Relaxed surfaces of Ge30Sb7 (P2/m)

Miller indices refer to the conventional cell with roughly a = 8.1 Å, b = 8.2 Å, c = 28.3 Å, beta = 90.1°. A slab's termination, or an adsorbate's site, needn't be the most stable one. Unless it was free, the lattice is the bulk crystal's, which may come from another functional.

A (001) slab with H added as an adsorbate (60 Ge, 1 H and 14 Sb atoms), relaxed in RPBE with the first 64 atoms held:
75
Lattice="8.2617 0 0 0 8.2963 0 0 0 42.1557" pbc="T T F"
Ge 5.779 0 5.64
Ge 8.094 0 6.618
Sb 5.174 2.334 7.103
Sb 5.174 5.962 7.103
Sb 1.016 2.371 7.166
Sb 1.016 5.925 7.166
Ge 3.12 1.955 8.867
Ge 7.172 2.159 8.894
Ge 7.172 6.137 8.894
Ge 3.12 6.342 8.867
Ge 3.134 4.148 10.201
Ge 7.249 4.148 10.435
Ge 2.749 0 10.515
Sb 7.526 0 10.525
Ge 5.046 0 11.733
Ge 1.12 4.148 11.753
Ge 5.13 4.148 11.808
Sb 1.079 1.764 13.081
Sb 1.079 6.533 13.081
Ge 5.166 2.045 13.245
Ge 5.166 6.251 13.245
Ge 7.207 2.077 14.737
Ge 7.207 6.22 14.737
Ge 3.167 2.077 14.776
Ge 3.167 6.22 14.776
Ge 3.14 0 16.217
Ge 7.227 0 16.189
Ge 3.119 4.148 16.218
Ge 7.251 4.148 16.188
Ge 1.046 0 17.634
Ge 5.19 0 17.679
Ge 1.045 4.148 17.652
Ge 5.195 4.148 17.654
Ge 1.049 2.07 19.092
Ge 5.194 2.079 19.113
Ge 1.049 6.227 19.092
Ge 5.194 6.217 19.113
Ge 3.115 2.079 20.543
Ge 3.115 6.217 20.543
Ge 7.26 2.07 20.564
Ge 7.26 6.227 20.564
Ge 3.118 0 21.977
Ge 7.263 0 22.022
Ge 3.114 4.148 22.002
Ge 7.264 4.148 22.004
Ge 5.169 0 23.439
Ge 5.19 4.148 23.438
Ge 1.082 0 23.467
Ge 1.058 4.148 23.468
Ge 1.102 2.077 24.919
Ge 5.142 2.077 24.879
Ge 1.102 6.22 24.919
Ge 5.142 6.22 24.879
Ge 3.143 2.045 26.411
Ge 3.143 6.251 26.411
Sb 7.23 1.764 26.574
Sb 7.23 6.533 26.574
Ge 3.179 4.148 27.848
Ge 3.263 0 27.923
Ge 7.189 4.148 27.903
Sb 0.783 0 29.13
Ge 5.56 0 29.141
Ge 1.06 4.148 29.221
Ge 5.175 4.148 29.455
Ge 5.202 1.962 30.8
Ge 1.092 2.161 30.752
Ge 1.093 6.136 30.752
Ge 5.202 6.334 30.8
Sb 3.107 2.274 32.512
Sb 7.31 2.357 32.482
Sb 7.31 5.938 32.482
Sb 3.108 6.021 32.512
Ge 8.181 -0.001 33.615
Ge 2.479 0 34.063
H 7.443 0 35.006

A (001) slab with OH added as an adsorbate (60 Ge, 1 H, 1 O and 14 Sb atoms), relaxed in RPBE with the first 64 atoms held:
76
Lattice="8.2617 0 0 0 8.2963 0 0 0 42.1557" pbc="T T F"
Ge 5.779 0 5.64
Ge 8.094 0 6.618
Sb 5.174 2.334 7.103
Sb 5.174 5.962 7.103
Sb 1.016 2.371 7.166
Sb 1.016 5.925 7.166
Ge 3.12 1.955 8.867
Ge 7.172 2.159 8.894
Ge 7.172 6.137 8.894
Ge 3.12 6.342 8.867
Ge 3.134 4.148 10.201
Ge 7.249 4.148 10.435
Ge 2.749 0 10.515
Sb 7.526 0 10.525
Ge 5.046 0 11.733
Ge 1.12 4.148 11.753
Ge 5.13 4.148 11.808
Sb 1.079 1.764 13.081
Sb 1.079 6.533 13.081
Ge 5.166 2.045 13.245
Ge 5.166 6.251 13.245
Ge 7.207 2.077 14.737
Ge 7.207 6.22 14.737
Ge 3.167 2.077 14.776
Ge 3.167 6.22 14.776
Ge 3.14 0 16.217
Ge 7.227 0 16.189
Ge 3.119 4.148 16.218
Ge 7.251 4.148 16.188
Ge 1.046 0 17.634
Ge 5.19 0 17.679
Ge 1.045 4.148 17.652
Ge 5.195 4.148 17.654
Ge 1.049 2.07 19.092
Ge 5.194 2.079 19.113
Ge 1.049 6.227 19.092
Ge 5.194 6.217 19.113
Ge 3.115 2.079 20.543
Ge 3.115 6.217 20.543
Ge 7.26 2.07 20.564
Ge 7.26 6.227 20.564
Ge 3.118 0 21.977
Ge 7.263 0 22.022
Ge 3.114 4.148 22.002
Ge 7.264 4.148 22.004
Ge 5.169 0 23.439
Ge 5.19 4.148 23.438
Ge 1.082 0 23.467
Ge 1.058 4.148 23.468
Ge 1.102 2.077 24.919
Ge 5.142 2.077 24.879
Ge 1.102 6.22 24.919
Ge 5.142 6.22 24.879
Ge 3.143 2.045 26.411
Ge 3.143 6.251 26.411
Sb 7.23 1.764 26.574
Sb 7.23 6.533 26.574
Ge 3.179 4.148 27.848
Ge 3.263 0 27.923
Ge 7.189 4.148 27.903
Sb 0.783 0 29.13
Ge 5.56 0 29.141
Ge 1.06 4.148 29.221
Ge 5.175 4.148 29.455
Ge 5.203 1.966 30.795
Ge 1.097 2.157 30.756
Ge 1.097 6.139 30.756
Ge 5.203 6.331 30.795
Sb 3.116 2.273 32.516
Sb 7.305 2.399 32.472
Sb 7.305 5.897 32.472
Sb 3.116 6.023 32.516
Ge 0.007 0 33.652
Ge 2.578 0 34.076
H 6.643 0 35.394
O 7.614 0 35.373

A (001) slab (60 Ge and 14 Sb atoms), relaxed in RPBE with the first 64 atoms held:
74
Lattice="8.2617 0 0 0 8.2963 0 0 0 42.1557" pbc="T T F"
Ge 5.779 0 5.64
Ge 8.094 0 6.618
Sb 5.174 2.334 7.103
Sb 5.174 5.962 7.103
Sb 1.016 2.371 7.166
Sb 1.016 5.925 7.166
Ge 3.12 1.955 8.867
Ge 7.172 2.159 8.894
Ge 7.172 6.137 8.894
Ge 3.12 6.342 8.867
Ge 3.134 4.148 10.201
Ge 7.249 4.148 10.435
Ge 2.749 0 10.515
Sb 7.526 0 10.525
Ge 5.046 0 11.733
Ge 1.12 4.148 11.753
Ge 5.13 4.148 11.808
Sb 1.079 1.764 13.081
Sb 1.079 6.533 13.081
Ge 5.166 2.045 13.245
Ge 5.166 6.251 13.245
Ge 7.207 2.077 14.737
Ge 7.207 6.22 14.737
Ge 3.167 2.077 14.776
Ge 3.167 6.22 14.776
Ge 3.14 0 16.217
Ge 7.227 0 16.189
Ge 3.119 4.148 16.218
Ge 7.251 4.148 16.188
Ge 1.046 0 17.634
Ge 5.19 0 17.679
Ge 1.045 4.148 17.652
Ge 5.195 4.148 17.654
Ge 1.049 2.07 19.092
Ge 5.194 2.079 19.113
Ge 1.049 6.227 19.092
Ge 5.194 6.217 19.113
Ge 3.115 2.079 20.543
Ge 3.115 6.217 20.543
Ge 7.26 2.07 20.564
Ge 7.26 6.227 20.564
Ge 3.118 0 21.977
Ge 7.263 0 22.022
Ge 3.114 4.148 22.002
Ge 7.264 4.148 22.004
Ge 5.169 0 23.439
Ge 5.19 4.148 23.438
Ge 1.082 0 23.467
Ge 1.058 4.148 23.468
Ge 1.102 2.077 24.919
Ge 5.142 2.077 24.879
Ge 1.102 6.22 24.919
Ge 5.142 6.22 24.879
Ge 3.143 2.045 26.411
Ge 3.143 6.251 26.411
Sb 7.23 1.764 26.574
Sb 7.23 6.533 26.574
Ge 3.179 4.148 27.848
Ge 3.263 0 27.923
Ge 7.189 4.148 27.903
Sb 0.783 0 29.13
Ge 5.56 0 29.141
Ge 1.06 4.148 29.221
Ge 5.175 4.148 29.455
Ge 5.186 1.955 30.791
Ge 1.136 2.157 30.758
Ge 1.136 6.139 30.758
Ge 5.186 6.342 30.791
Sb 7.296 2.366 32.488
Sb 7.296 5.93 32.488
Sb 3.129 2.331 32.554
Sb 3.129 5.965 32.554
Ge 0.222 0 33.041
Ge 2.533 0 34.025
